Relaxed structures: amorphous La84Hf11Zr5 oxide

A learned potential made each cell by melting and quenching, and DFT then relaxed it at 0 K.

A cell of the glass, with its volume free (Hf4La32O60Zr2), relaxed in r2SCAN+rVV10:
98
Lattice="11.6672 0 0 0 11.6672 0 0 0 11.6672" pbc="T T T"
La 7.973 7.655 0.194
La 11.367 9.615 0.225
La 4.568 2.881 0.27
La 2.543 6.1 0.27
O 10.277 7.316 0.277
O 2.6 10.052 0.254
La 7.419 0.4 0.646
O 6.461 5.92 0.554
La 11.23 2.988 0.922
O 6.645 2.644 1.241
O 4.478 8.12 1.319
O 1.059 8.035 1.488
O 0.182 11.598 1.534
O 0.852 4.851 1.631
O 9.321 10.372 1.57
O 2.782 1.685 1.669
O 9.594 4.502 1.724
O 3.804 4.651 1.658
O 9.34 1.503 1.775
Zr 2.81 8.925 2.007
O 5.98 11.161 2.223
La 10.847 6.441 2.376
La 5.352 6.114 2.736
O 8.468 7.369 2.658
Hf 10.177 0.005 2.925
Zr 1.565 0.522 2.91
O 0.239 2.177 3.071
La 7.258 9.473 3.136
O 2.888 10.606 3.147
La 2.3 3.695 3.195
La 8.371 3.108 3.375
O 2.784 7.721 3.755
La 4.862 0.457 4.018
O 6.873 4.846 4.007
O 0.167 11.078 4.186
O 9.066 10.49 4.251
O 9.629 1.38 4.542
O 6.659 1.922 4.489
O 4.079 4.649 4.452
O 6.114 7.755 4.464
O 2.287 1.477 4.669
La 8.137 6.487 4.927
O 10.741 7.022 4.873
O 6.393 10.688 4.931
O 0.934 4.496 5.062
La 2.127 9.469 5.178
O 9.551 4.419 5.294
La 11.543 2.179 5.493
La 2.86 6.062 5.76
La 10.23 9.253 5.783
O 3.84 10.733 5.826
La 7.864 0.47 5.933
La 5.699 3.74 5.902
Hf 11.159 5.448 6.188
La 5.575 9.156 6.499
O 4.809 1.783 6.629
O 8.105 8.481 6.583
O 3.408 8.093 6.74
O 0.591 9.291 6.917
La 2.873 0.741 7.093
O 6.991 5.651 7.197
O 7.535 2.396 7.297
O 1.034 6.169 7.331
O 11.084 3.66 7.489
O 9.745 6.319 7.523
O 0.478 0.854 7.555
O 3.891 4.913 7.597
O 9.944 10.843 7.647
O 6.521 11.095 7.835
La 8.673 4.132 8.037
Hf 7.922 7.286 8.231
Hf 0.216 10.577 8.456
La 2.104 7.928 8.691
O 6.219 8.167 8.797
O 2.266 10.666 8.825
La 5.795 1.502 8.876
La 1.994 3.971 8.929
O 3.274 1.881 9.153
La 8.174 10.419 9.218
La 10.568 1.774 9.32
La 5.27 5.705 9.389
O 9.03 8.294 9.601
O 0.139 8.807 9.644
O 8.003 5.88 9.796
La 10.708 6.474 9.813
O 6.199 3.534 10.002
O 8.324 0.924 10.099
O 1.213 5.916 10.091
O 3.769 7.453 10.224
O 9.888 3.804 10.307
O 11.465 11.456 10.252
O 0.794 2.454 10.564
O 3.551 4.509 10.551
La 2.254 0.522 10.805
O 4.994 0.406 10.925
La 4.785 9.536 10.945
O 7.059 9.749 11.359
La 7.897 4.157 11.587

A cell of the glass, with its volume free (Hf4La32O60Zr2), relaxed in r2SCAN+rVV10:
98
Lattice="11.7278 0 0 0 11.7278 0 0 0 11.7278" pbc="T T T"
O 11.343 1.485 0.436
La 3.956 5.849 0.505
O 8.27 0.877 0.55
O 11.347 6.852 0.595
O 2.54 0.244 0.696
La 6.697 7.764 0.784
O 9.95 9.868 0.814
La 2.083 2.488 0.916
La 0.423 11.015 1.027
La 6.335 2.387 1.063
O 8.716 6.845 1.146
O 10.041 4.256 1.2
O 6.015 5.691 1.968
O 4.139 2.353 2.134
La 0.54 5.252 2.097
O 5.736 9.442 2.118
La 7.913 10.736 2.084
La 4.179 11.416 2.246
O 0.954 9.052 2.251
La 10.237 1.951 2.46
La 10.483 8.261 2.532
O 6.237 0.559 2.634
O 2.8 5.496 2.559
O 0.649 3.066 2.812
La 8.328 5.132 2.82
O 7.732 2.953 2.869
O 0.058 0.246 3.055
La 4.477 4.407 3.622
O 8.92 0.235 3.671
O 10.65 6.101 3.686
O 8.429 8.72 3.657
O 2.907 11.364 4.246
La 5.983 8.662 4.453
La 6.92 1.369 4.603
La 1.694 9.281 4.572
La 1.338 1.31 4.708
O 2.822 3.305 4.924
O 8.046 5.326 5.039
O 4.974 6.322 5.05
O 11.005 8.927 5.095
O 6.703 10.691 5.336
O 3.92 8.971 5.488
O 11.364 2.996 5.617
La 0.972 4.928 5.571
O 5.667 3.721 5.701
La 9.396 7.11 5.653
La 9.309 10.621 5.654
O 1.512 7.151 5.827
Hf 6.402 5.569 6.209
O 7.118 7.624 6.21
O 5.204 1.257 6.332
O 8.642 1.154 6.363
O 11.31 0.25 6.504
Zr 3.838 2.865 6.684
La 4.228 10.908 6.835
O 2.576 1.313 7.026
Zr 10.414 1.997 7.009
O 1.697 9.908 7.038
O 10.872 5.803 7.205
La 3.517 7.222 7.152
O 2.519 4.504 7.292
La 0.172 8.289 7.565
O 9.406 8.97 7.65
La 6.98 1.784 7.895
O 7.852 5.745 7.858
O 5.331 5.989 7.894
O 9.098 3.23 8.195
O 4.921 8.921 8.282
O 4.918 3.031 8.448
La 1.125 0.045 8.531
La 7.05 7.975 8.482
Hf 9.582 5.182 8.628
O 11.464 2.029 8.74
O 1.677 6.994 8.932
O 6.071 11.658 8.921
O 3.282 11.215 9.283
La 1.405 4.315 9.374
O 9.044 0.097 9.626
La 6.203 4.675 9.733
O 9.578 7.014 9.832
O 0.252 9.71 9.879
La 4.206 1.516 10.106
O 10.949 4.624 10.109
La 9.691 9.533 10.149
O 6.968 2.128 10.278
O 2.127 2.365 10.286
La 4.574 9.726 10.403
O 8.403 4.63 10.538
Hf 7.253 0.054 10.6
La 9.807 2.312 10.558
O 5.923 6.879 10.604
O 7.255 9.676 10.806
La 1.279 7.798 11.021
O 4.744 3.798 11.359
Hf 9.797 5.771 11.535
O 1.845 5.154 11.606
O 3.423 8.121 11.632
O 5.449 0.113 11.683

A cell of the glass, with its volume free (Hf4La32O60Zr2), relaxed in r2SCAN+rVV10:
98
Lattice="11.6882 0 0 0 11.6882 0 0 0 11.6882" pbc="T T T"
O 3.361 4.823 0.05
La 0.082 10.688 0.057
La 1.955 7.051 0.15
O 5.606 6.787 0.579
La 4.833 0.436 0.735
La 7.434 5.438 0.651
O 8.394 8.927 0.704
O 6.081 3.214 0.87
O 7.309 0.637 1.045
O 11.382 8.617 1.102
O 3.257 2.396 1.25
O 5.705 9.917 1.291
O 0.943 5.329 1.401
O 9.623 6.305 1.44
Zr 4.438 4.027 1.729
Hf 10.759 4.587 1.703
La 10.289 1.241 1.817
O 9.007 3.4 1.986
Hf 7.535 10.446 1.983
O 0.767 11.574 2.122
O 0.267 2.756 2.17
O 2.654 7.9 2.165
O 9.506 10.789 2.595
O 3.742 11.627 2.605
La 4.964 7.78 2.783
La 6.998 2.318 2.942
La 9.772 8.313 2.878
O 6.653 4.922 3.043
O 3.869 5.487 3.038
La 2.193 1.531 3.206
O 7.264 8.98 3.434
La 1.643 9.597 3.373
O 4.77 2.816 3.459
O 7.051 0.053 3.634
La 1.589 5.85 3.676
O 10.97 4.817 3.763
O 0.173 7.79 3.842
O 3.752 9.253 4.335
La 8.575 4.825 4.376
O 9.004 6.973 4.674
La 4.958 11.314 4.679
O 8.892 2.374 4.925
O 11.511 0.4 5.001
La 9.154 11.596 4.969
O 2.025 3.626 5.116
La 4.87 4.881 5.18
O 5.408 7.09 5.181
La 11.47 2.92 5.329
O 2.712 0.303 5.367
O 2.582 6.465 5.749
La 7.314 8.328 5.697
O 9.574 9.523 5.72
La 10.892 7.579 5.986
O 1.137 9.309 5.988
O 7.131 4.647 6.297
O 5.544 1.348 6.379
La 3.641 8.417 6.453
O 5.613 9.857 6.467
Zr 1.013 11.305 6.46
La 3.395 2.134 6.94
O 11.041 4.397 6.887
O 8.31 0.143 7.147
O 1.045 1.629 7.206
La 7.668 2.437 7.201
La 1.734 5.101 7.441
O 8.849 7.658 7.542
O 4.061 4.373 7.551
O 0.122 6.736 7.905
O 2.611 10.288 8.005
O 11.496 11.025 8.136
La 9.259 9.952 8.279
La 5.871 11.43 8.319
La 7.545 6.002 8.422
O 3.802 1.077 8.885
O 9.342 2.951 8.909
La 0.958 8.54 8.911
O 5.748 7.172 9.013
La 11.345 1.59 9.096
O 6.812 1.6 9.26
O 2.66 6.793 9.283
O 0.983 3.755 9.385
La 10.654 5.044 9.364
O 7.327 9.979 9.406
La 4.511 5.313 9.732
Hf 2.83 11.237 9.725
O 6.861 4.558 10.18
O 10.553 9.247 10.151
O 8.755 6.571 10.432
O 4.612 10.709 10.485
O 1.461 0.785 10.6
O 11.624 6.793 10.683
O 1.909 9.611 10.77
La 8.024 2.344 10.858
La 6.184 8.744 10.891
O 10.209 0.873 11.25
Hf 10.022 7.796 11.426
O 10.729 3.862 11.479
La 1.496 3.266 11.601

A cell of the glass, with its volume free (Hf4La32O60Zr2), relaxed in r2SCAN+rVV10:
98
Lattice="11.6152 0 0 0 11.6152 0 0 0 11.6152" pbc="T T T"
La 11.36 6.797 0.226
O 1.683 1.595 0.331
O 8.374 7.285 0.324
La 0.021 11.257 0.393
O 10.299 1.622 0.49
O 1.014 4.97 0.491
La 5.87 7.787 0.473
O 4.471 9.605 0.536
O 4.429 0.672 0.597
O 7.141 0.023 0.841
O 7.743 2.876 0.765
O 4.078 3.563 0.98
O 3.799 6.554 1.04
O 1.517 9.091 1.088
O 6.472 5.585 1.672
O 10.102 9.82 1.667
La 5.841 1.974 1.97
La 3.093 10.858 2.11
Zr 4.633 5.111 2.292
La 2.191 2.677 2.426
La 9.446 2.484 2.539
O 6.812 8.663 2.519
O 11.306 6.964 2.569
La 8.667 6.998 2.706
La 2.292 7.334 2.675
La 8.175 10.526 2.733
O 0.952 11.557 2.842
O 0.021 2.952 3.074
O 4.044 1.015 3.237
O 2.377 4.953 3.251
O 9.188 4.697 3.37
La 11.438 9.389 3.599
O 4.469 6.589 3.698
O 7.33 1.797 3.807
O 5.08 3.738 3.763
O 3.348 9.276 3.816
O 9.641 0.454 4.134
La 11.538 4.993 4.228
O 9.458 8.638 4.383
La 5.634 8.467 4.626
O 7.38 6.761 4.731
La 7.196 4.461 4.841
O 1.249 7.83 4.916
La 0.265 1.069 4.976
O 7.17 10.643 4.963
O 2.329 2.37 5.233
La 4.387 1.333 5.433
La 3.515 5.279 5.442
Hf 8.027 0.804 5.481
O 10.991 3.125 5.753
Hf 2.565 9.127 5.78
O 0.952 10.522 5.806
O 1.234 5.244 6.103
O 3.831 7.542 6.202
O 7.944 2.817 6.25
O 4.009 10.651 6.304
La 8.675 7.798 6.435
O 5.555 4.6 6.626
O 6.371 0.846 6.782
O 9.173 5.151 6.859
O 6.444 8.308 6.937
O 9.491 0.92 7.011
Hf 9.712 3.004 7.221
La 1.631 3.317 7.481
O 0.554 1.201 7.674
La 1.176 6.879 7.797
O 2.082 8.998 7.831
La 6.175 10.411 7.811
O 3.735 1.913 7.923
O 8.722 9.675 7.883
La 2.467 11.444 8.045
La 5.337 6.527 8.149
La 10.801 10.894 8.118
La 6.188 2.868 8.162
O 3.044 5.522 8.154
O 11.06 4.022 8.527
O 10.41 7.265 8.649
Hf 9.54 5.48 8.841
O 8.491 3.262 9.107
O 7.734 6.353 9.192
O 4.191 10.83 9.568
O 2.01 3.428 9.813
O 6.237 0.994 9.874
O 5.434 4.3 9.935
O 1.092 10.732 9.906
O 4.496 7.379 10.094
La 8.82 8.733 10.115
O 1.409 7.06 10.199
O 9.837 10.969 10.242
O 6.714 9.497 10.266
La 3.636 2.032 10.54
La 2.696 9.001 10.488
La 3.114 5.396 10.635
La 8.437 1.251 10.723
La 0.029 3.294 10.929
O 9.94 5.12 10.857
Zr 5.609 11.024 11.124
La 7.451 4.851 11.213

A cell of the glass, with its volume free (Hf5La32O62Zr2), relaxed in r2SCAN+rVV10:
101
Lattice="11.8194 0 0 0 11.8194 0 0 0 11.8194" pbc="T T T"
La 0.612 5.554 0.213
O 4.59 3.433 0.252
O 10.05 6.145 0.35
O 8.412 0.491 0.366
O 7.939 4.435 0.424
O 2.631 6.898 0.531
La 6.815 2.491 0.59
O 5.504 7.557 0.594
La 3.748 11.601 0.888
La 6.976 10.532 1.103
O 10.998 11.393 1.208
O 10.782 2.353 1.421
O 0.043 8.278 1.376
O 8.287 8.708 1.395
O 2.197 1.192 1.547
O 2.522 9.736 1.536
La 7.335 6.473 1.673
O 5.349 1.205 2.077
Hf 9.632 0.763 2.17
La 9.736 4.249 2.185
O 8.257 2.29 2.544
O 0.122 5.258 2.478
La 3.733 7.984 2.49
O 5.136 10.16 2.497
La 3.536 2.937 2.625
La 0.623 10.407 2.756
O 6.633 4.606 2.912
O 8.217 11.234 2.982
O 3.685 5.457 3.09
Zr 11.46 7.121 3.087
O 9.344 6.653 3.247
O 5.973 7.276 3.6
O 1.587 7.652 3.713
La 8.63 8.948 3.789
O 10.849 9.048 3.912
O 10.538 0.688 4.016
La 5.725 11.758 4.137
O 1.961 3.216 4.288
Hf 5.309 5.4 4.307
La 7.439 3.109 4.631
O 9.711 3.817 4.628
O 4.88 3.394 4.725
O 3.656 0.599 4.818
O 1.377 10.281 4.924
La 1.945 5.612 4.969
La 11.71 2.464 5.129
O 11.467 6.439 5.076
O 7.146 10.27 5.307
O 6.929 5.293 5.678
La 6.063 8.282 5.788
La 8.992 11.744 5.845
La 9.348 5.829 5.947
O 4.292 6.208 5.947
O 6.997 1.241 5.961
O 8.481 7.985 5.996
La 0.181 8.615 6.021
O 4.042 9.457 6.014
Zr 2.77 11.073 6.062
La 3.183 2.504 6.324
O 1.341 0.926 6.393
O 1.27 4.047 6.812
O 10.569 10.299 6.901
O 1.595 7.046 7.002
O 10.255 1.77 7.057
O 4.061 0.175 7.61
O 10.448 6.959 7.794
La 5.828 5.164 7.889
La 3.414 7.935 7.909
O 1.909 10.259 7.925
O 8.232 4.176 8.016
O 5.879 7.762 8.025
O 4.838 3.033 8.134
La 0.019 0.081 8.188
La 6.188 0.998 8.204
La 9.119 8.896 8.155
O 8.253 11.493 8.2
La 0.495 5.586 8.458
Hf 9.481 2.694 8.672
O 1.926 1.232 9.25
O 3.527 5.822 9.253
Hf 3.136 11.333 9.362
O 10.621 4.104 9.455
O 10.487 1.211 9.849
O 7.885 1.891 9.769
O 3.838 9.399 9.906
La 3.355 2.836 10.049
O 10.179 10.262 9.966
O 6.36 5.832 10.1
O 8.491 7.753 10.14
La 6.174 8.342 10.236
Hf 8.81 11.763 10.194
La 8.747 5.453 10.26
O 0.393 7.2 10.345
O 4.507 0.636 10.399
O 7.256 10.423 10.573
O 1.877 11.149 10.997
O 1.533 3.604 11.223
La 1.784 8.802 11.295
La 4.372 5.678 11.427
La 0.433 1.383 11.71
La 10.106 8.556 11.694

A cell of the glass, with its volume free (Hf4La32O60Zr2), relaxed in r2SCAN+rVV10:
98
Lattice="11.6163 0 0 0 11.6163 0 0 0 11.6163" pbc="T T T"
La 2.748 9.153 0.068
O 0.285 5.202 0.507
O 9.539 7.89 0.488
O 5.085 9.014 0.649
O 10.556 2.319 0.659
O 6.76 6.577 0.786
O 4.705 4.682 0.888
O 7.31 3.485 1.09
O 2.704 7.1 1.149
O 9.971 11.085 1.199
O 1.877 2.486 1.274
O 3.126 11.156 1.425
O 7.374 11.571 1.401
La 0.454 0.38 1.451
O 0.879 9.558 1.59
O 4.871 1.834 1.915
La 8.709 1.931 2.055
La 4.889 7.017 2.109
La 0.377 7.307 2.075
La 5.429 10.933 2.262
Hf 5.747 3.653 2.384
La 0.094 3.796 2.362
La 8.324 6.469 2.515
O 9.585 4.562 2.905
O 7.01 8.448 3.079
La 8.923 10.039 3.099
La 3.012 2.064 3.411
O 6.398 5.403 3.424
O 1.224 5.493 3.379
O 9.94 7.929 3.463
O 1.153 0.429 3.61
O 10.356 1.973 3.708
O 4.202 3.988 3.793
La 2.244 9.987 3.765
O 7.066 2.674 3.872
O 4.053 8.338 3.941
O 7.076 10.881 4.249
O 4.02 0.057 4.279
O 1.034 8.168 4.31
La 9.224 3.677 5.024
La 2.532 6.48 5.047
La 6.026 8.816 5.272
O 10.301 10.411 5.362
La 11.561 0.975 5.588
La 5.623 4.461 5.597
La 10.659 8.09 5.602
La 6.843 0.981 5.663
O 2.257 1.966 5.689
O 9.491 5.777 6.123
Hf 3.534 0.427 6.245
O 11.399 3.599 6.225
O 4.858 2.112 6.403
O 5.961 6.684 6.405
O 9.262 1.387 6.508
O 1.852 10.937 6.527
O 0.78 6.481 6.589
O 5.155 10.746 6.574
O 8.223 8.772 6.682
O 7.434 3.409 6.805
O 3.606 5.08 6.802
O 3.372 7.878 7.064
Zr 11.055 5.175 7.423
La 2.208 3.346 7.594
La 9.223 10.693 7.652
La 7.94 6.718 7.765
O 7.189 0.629 8.097
O 0.648 1.519 8.134
Hf 4.54 6.594 8.088
Zr 8.625 2.446 8.211
O 3.401 0.704 8.31
O 10.46 7.011 8.402
La 1.416 7.908 8.484
O 11.491 10.093 8.588
La 5.304 2.417 8.662
O 5.632 4.919 8.713
Hf 1.478 11.373 8.654
O 9.775 4.036 8.788
La 4.987 10.261 8.776
O 0.758 4.697 9.034
O 5.847 8.009 8.976
O 9.668 1.137 9.441
O 2.737 9.841 9.378
O 3.19 6.677 9.62
O 7.312 2.71 9.814
O 3.275 3.155 9.905
O 8.489 10.017 9.937
O 8.104 6.392 10.054
La 11.422 2.523 10.156
O 5.38 0.359 10.42
La 10.411 6.188 10.568
O 1.164 0.328 10.654
La 7.706 0.517 10.749
O 0.556 7.912 10.739
La 6.595 4.784 10.878
La 10.654 9.699 11.012
La 7.166 8.35 11.098
La 2.56 5.158 11.253
La 3.476 1.379 11.504
